Relaxed structures: Pnma LaCrO3(001) on Fd-3m Si(110)

1 cell of LaCrO3(001) on 2 of Si(110), with [100] along [001]; the film is strained by −0.7% and −0.8% in the plane and +0.6% along its normal. The learned potential PET-MAD placed the film on the substrate, for up to three pairs of terminations. DFT then relaxed up to 6 Å on each side of the interface, with the rest of the substrate held and the rest of the film rigid, and the same atoms of each slab alone.

The interface (14 Cr, 4 H, 14 La, 42 O and 48 Si atoms), relaxed in r2SCAN+rVV10:
122
Lattice="0 5.431 0 -7.6806 0 0 0 0 56" pbc="T T F"
H -7.673 2.223 6.673
H -3.832 2.223 6.673
H -5.749 4.58 6.672
H -1.909 4.58 6.672
Si -5.753 0.02 7.888
Si -1.913 0.02 7.888
Si -7.672 1.355 7.889
Si -3.832 1.355 7.889
Si -7.675 2.723 9.789
Si -3.835 2.723 9.789
Si -5.754 4.077 9.787
Si -1.914 4.077 9.787
Si -5.758 0.004 11.702
Si -1.918 0.004 11.702
Si -7.677 1.359 11.701
Si -3.836 1.359 11.701
Si -3.84 2.716 13.616
Si 0 2.716 13.616
Si -5.76 4.073 13.616
Si -1.92 4.073 13.616
Si -5.76 0 15.536
Si -1.92 0 15.536
Si -3.84 1.358 15.536
Si 0 1.358 15.536
Si -3.84 2.716 17.456
Si 0 2.716 17.456
Si -5.76 4.073 17.456
Si -1.92 4.073 17.456
Si -5.76 0 19.376
Si -1.92 0 19.376
Si -3.84 1.358 19.376
Si 0 1.358 19.376
Si -3.84 2.716 21.296
Si 0 2.716 21.296
Si -5.76 4.073 21.296
Si -1.92 4.073 21.296
Si -5.76 0 23.216
Si -1.92 0 23.216
Si -3.84 1.358 23.216
Si 0 1.358 23.216
Si -5.767 4.057 25.141
Si -1.926 4.057 25.148
Si -3.848 2.695 25.153
Si -0.005 2.695 25.153
Si -3.856 1.297 27.06
Si -0.006 1.299 27.062
Si -5.772 5.36 27.097
Si -1.931 5.379 27.095
Si -3.834 2.704 28.936
Si -0.028 2.706 28.94
Si -5.776 4.114 29.107
Si -1.938 4.129 29.095
O -3.762 1.78 30.398
O -0.063 1.78 30.403
La -5.746 0.76 31.602
La -1.908 0.674 31.666
O -5.744 3.197 31.748
Cr -7.657 3.329 31.661
Cr -3.826 3.328 31.657
O -1.903 3.325 31.967
O -7.512 4.938 32.734
O -3.98 4.928 32.742
O -7.574 2.168 33.213
O -3.917 2.158 33.198
O -1.906 0.573 34.106
La -5.744 3.418 34.319
Cr -3.81 0.607 34.38
Cr -0.002 0.604 34.382
La -1.908 3.23 34.403
O -5.746 0.6 34.639
O -3.621 4.532 35.621
O -0.192 4.51 35.6
O -3.563 1.8 35.902
O -0.244 1.777 35.927
O -5.749 3.251 36.744
La -1.911 0.491 37.116
Cr -7.667 3.291 37.133
Cr -3.826 3.292 37.132
La -5.742 0.662 37.151
O -1.904 3.325 37.52
O -4.101 4.732 38.427
O -7.384 4.779 38.39
O -4.099 2.017 38.611
O -7.385 2.064 38.649
O -1.905 0.605 39.519
Cr -7.666 0.575 39.908
Cr -3.826 0.575 39.907
La -1.91 3.206 39.924
La -5.741 3.377 39.889
O -5.748 0.538 40.295
O -0.266 4.516 41.163
O -3.551 4.564 41.2
O -3.551 1.849 41.386
O -0.268 1.801 41.425
O -5.749 3.251 42.292
La -1.911 0.491 42.664
La -5.742 0.662 42.699
Cr -7.667 3.291 42.681
Cr -3.826 3.292 42.68
O -1.904 3.325 43.069
O -7.384 4.779 43.938
O -4.101 4.732 43.975
O -4.126 2.019 44.169
O -7.36 2.055 44.198
O -1.903 0.683 45.104
Cr -7.654 0.587 45.463
Cr -3.833 0.583 45.466
La -1.912 3.179 45.461
La -5.74 3.339 45.504
O -5.744 0.464 45.855
O -3.531 4.508 46.633
O -0.264 4.49 46.609
O -3.671 1.869 47
O -0.137 1.856 47.021
O -5.742 3.16 48.162
Cr -3.756 3.484 48.219
Cr -0.057 3.478 48.207
La -5.745 0.606 48.276
La -1.908 0.57 48.304
O -1.91 3.019 48.664
O -7.625 5.072 49.224
O -3.87 5.082 49.239

The strained slab of Pnma LaCrO3(001) alone (14 Cr, 14 La and 42 O atoms), relaxed in r2SCAN+rVV10:
70
Lattice="0 5.431 0 -7.6806 0 0 0 0 32" pbc="T T F"
O -3.788 1.363 6.711
O -0.035 1.37 6.715
O -5.753 3.288 7.381
La -1.911 0.437 7.663
La -5.75 0.497 7.652
Cr -7.623 2.991 7.723
Cr -3.88 2.987 7.716
O -1.913 3.139 7.858
O -7.529 4.649 8.905
O -3.977 4.64 8.918
O -7.407 2.019 9.3
O -4.109 2.009 9.287
O -1.913 0.589 10.078
Cr -3.82 0.465 10.448
La -1.918 3.128 10.407
La -5.752 3.326 10.449
Cr -0.007 0.463 10.452
O -5.754 0.385 10.789
O -3.538 4.435 11.718
O -0.291 4.412 11.697
O -3.576 1.709 11.957
O -0.243 1.683 11.983
O -5.755 3.151 12.83
La -1.917 0.391 13.202
La -5.748 0.562 13.237
Cr -7.673 3.191 13.219
Cr -3.832 3.192 13.218
O -1.911 3.225 13.607
O -4.107 4.632 14.513
O -7.39 4.679 14.476
O -4.105 1.917 14.697
O -7.391 1.964 14.735
O -1.911 0.505 15.605
Cr -7.672 0.476 15.994
Cr -3.832 0.476 15.993
La -1.917 3.107 16.01
La -5.747 3.277 15.975
O -5.754 0.439 16.381
O -0.272 4.416 17.249
O -3.557 4.464 17.286
O -3.557 1.749 17.472
O -0.275 1.701 17.511
O -5.755 3.151 18.378
La -1.917 0.391 18.75
La -5.748 0.562 18.785
Cr -7.673 3.191 18.767
Cr -3.832 3.192 18.767
O -1.911 3.225 19.155
O -7.39 4.679 20.024
O -4.107 4.632 20.061
O -4.132 1.92 20.255
O -7.366 1.955 20.284
O -1.909 0.583 21.19
Cr -7.66 0.487 21.549
La -1.918 3.079 21.547
Cr -3.839 0.483 21.552
La -5.747 3.239 21.59
O -5.75 0.364 21.941
O -3.537 4.408 22.719
O -0.27 4.39 22.695
O -3.678 1.769 23.086
O -0.143 1.756 23.107
O -5.748 3.06 24.248
Cr -3.762 3.384 24.305
Cr -0.063 3.378 24.293
La -5.752 0.507 24.362
La -1.914 0.471 24.39
O -1.916 2.919 24.75
O -7.632 4.973 25.31
O -3.877 4.983 25.325

The interface (14 Cr, 4 H, 14 La, 42 O and 48 Si atoms), relaxed in r2SCAN+rVV10:
122
Lattice="0 5.431 0 -7.6806 0 0 0 0 56" pbc="T T F"
H -7.673 2.223 6.72
H -3.832 2.223 6.72
H -5.749 4.58 6.72
H -1.909 4.58 6.72
Si -5.753 0.02 7.935
Si -1.913 0.02 7.935
Si -7.672 1.355 7.936
Si -3.832 1.355 7.936
Si -7.675 2.723 9.836
Si -3.835 2.723 9.836
Si -5.754 4.077 9.834
Si -1.914 4.077 9.834
Si -5.758 0.004 11.75
Si -1.918 0.004 11.75
Si -7.677 1.359 11.748
Si -3.836 1.359 11.748
Si -3.84 2.716 13.663
Si 0 2.716 13.663
Si -5.76 4.073 13.663
Si -1.92 4.073 13.663
Si -5.76 0 15.583
Si -1.92 0 15.583
Si -3.84 1.358 15.583
Si 0 1.358 15.583
Si -3.84 2.716 17.503
Si 0 2.716 17.503
Si -5.76 4.073 17.503
Si -1.92 4.073 17.503
Si -5.76 0 19.423
Si -1.92 0 19.423
Si -3.84 1.358 19.423
Si 0 1.358 19.423
Si -3.84 2.716 21.343
Si 0 2.716 21.343
Si -5.76 4.073 21.343
Si -1.92 4.073 21.343
Si -5.76 0 23.264
Si -1.92 0 23.264
Si -3.84 1.358 23.264
Si 0 1.358 23.264
Si -3.841 2.717 25.177
Si -0.01 2.712 25.194
Si -5.763 4.059 25.174
Si -1.928 4.08 25.201
Si -5.755 0.001 27.079
Si -1.942 0.002 27.132
Si -0.009 1.321 27.093
Si -3.857 1.368 27.099
Si -0.025 2.61 29.037
Si -3.756 2.784 28.978
Si -5.902 4.036 28.953
Si -1.884 4.146 29.093
O -3.307 1.841 30.343
O -6.463 4.948 30.312
La -0.899 0.673 31.511
Cr -6.767 3.367 31.548
Cr -2.878 3.364 31.581
La -4.803 0.612 31.711
O -0.994 3.083 31.744
O -4.821 3.552 31.841
O -2.648 4.957 32.704
O -6.695 1.87 32.812
O -7.019 4.651 33.004
O -2.964 2.196 33.169
O -4.828 0.452 34.1
Cr -6.744 0.6 34.338
Cr -2.919 0.632 34.341
La -4.881 3.298 34.325
La -1.034 3.372 34.278
O -0.991 0.777 34.589
O -3.075 4.506 35.531
O -6.46 1.946 35.728
O -6.583 4.668 35.708
O -3.197 1.79 35.888
O -1.007 3.276 36.699
La -4.85 0.516 37.071
La -1.001 0.688 37.105
Cr -6.766 3.317 37.087
Cr -2.925 3.317 37.087
O -4.844 3.35 37.475
O -2.643 4.805 38.344
O -7.04 4.758 38.382
O -7.038 2.043 38.566
O -2.644 2.09 38.604
O -4.844 0.631 39.474
La -1 3.402 39.844
Cr -6.765 0.601 39.862
Cr -2.925 0.601 39.862
La -4.85 3.232 39.879
O -1.007 0.564 40.25
O -3.205 4.542 41.117
O -6.49 4.589 41.155
O -6.49 1.874 41.34
O -3.208 1.827 41.379
O -1.007 3.276 42.247
La -4.85 0.516 42.619
Cr -6.766 3.317 42.635
Cr -2.925 3.317 42.636
La -1.001 0.688 42.654
O -4.844 3.35 43.023
O -7.04 4.758 43.93
O -2.643 4.805 43.892
O -7.054 1.993 44.008
O -2.685 2.117 44.205
O -4.832 0.597 45.078
Cr -6.766 0.614 45.408
Cr -2.915 0.609 45.412
La -4.835 3.302 45.412
La -0.957 3.365 45.438
O -1.014 0.621 45.75
O -3.081 4.477 46.53
O -6.537 2.107 46.567
O -6.601 4.757 46.916
O -3.124 1.825 47.148
O -0.971 3.313 48.06
La -1.027 0.561 48.18
Cr -6.731 3.042 48.181
Cr -2.987 3.503 48.164
La -4.882 0.526 48.308
O -4.91 3.402 48.543
O -6.837 1.439 49.219
O -2.861 5.057 49.222

The strained slab of Pnma LaCrO3(001) alone (14 Cr, 14 La and 42 O atoms), relaxed in r2SCAN+rVV10:
70
Lattice="0 5.431 0 -7.6806 0 0 0 0 32" pbc="T T F"
O -3.128 1.333 6.713
O -6.862 4.919 6.697
O -1.15 3.098 7.404
La -1.141 0.423 7.61
La -4.984 0.397 7.721
Cr -3.029 2.935 7.73
Cr -6.954 3.308 7.713
O -4.989 3.129 7.847
O -2.869 4.649 8.847
O -7.087 1.635 8.896
O -7.075 4.27 9.301
O -2.931 2.009 9.355
O -4.99 0.407 10.142
La -5.027 3.087 10.421
Cr -6.903 0.401 10.456
Cr -3.078 0.39 10.457
La -1.159 3.147 10.471
O -1.149 0.401 10.778
O -3.317 4.303 11.671
O -6.658 1.796 11.809
O -6.643 4.516 11.882
O -3.311 1.582 12.023
O -1.153 3.089 12.838
La -4.996 0.329 13.21
La -1.147 0.5 13.245
Cr -6.911 3.129 13.226
Cr -3.071 3.129 13.226
O -4.989 3.163 13.614
O -7.186 4.57 14.521
O -2.788 4.617 14.483
O -7.184 1.855 14.705
O -2.79 1.902 14.743
O -4.989 0.443 15.613
Cr -6.911 0.413 16.001
Cr -3.071 0.413 16.001
La -4.995 3.044 16.017
La -1.145 3.214 15.983
O -1.152 0.376 16.389
O -6.636 4.401 17.294
O -3.351 4.354 17.256
O -3.354 1.639 17.518
O -6.636 1.686 17.48
O -1.153 3.089 18.386
La -4.996 0.329 18.758
La -1.147 0.5 18.793
Cr -6.911 3.129 18.774
Cr -3.071 3.129 18.775
O -4.989 3.163 19.162
O -2.788 4.617 20.032
O -7.2 1.805 20.147
O -7.186 4.57 20.069
O -2.831 1.93 20.344
O -4.978 0.409 21.217
Cr -6.912 0.426 21.547
Cr -3.061 0.422 21.551
La -4.981 3.115 21.551
La -1.103 3.177 21.577
O -1.159 0.433 21.889
O -6.683 1.919 22.707
O -3.227 4.289 22.669
O -6.746 4.569 23.055
O -3.269 1.637 23.287
O -1.117 3.125 24.199
La -1.173 0.373 24.319
Cr -6.877 2.855 24.32
Cr -3.133 3.315 24.303
La -5.028 0.338 24.447
O -5.056 3.214 24.682
O -6.983 1.251 25.358
O -3.007 4.869 25.361
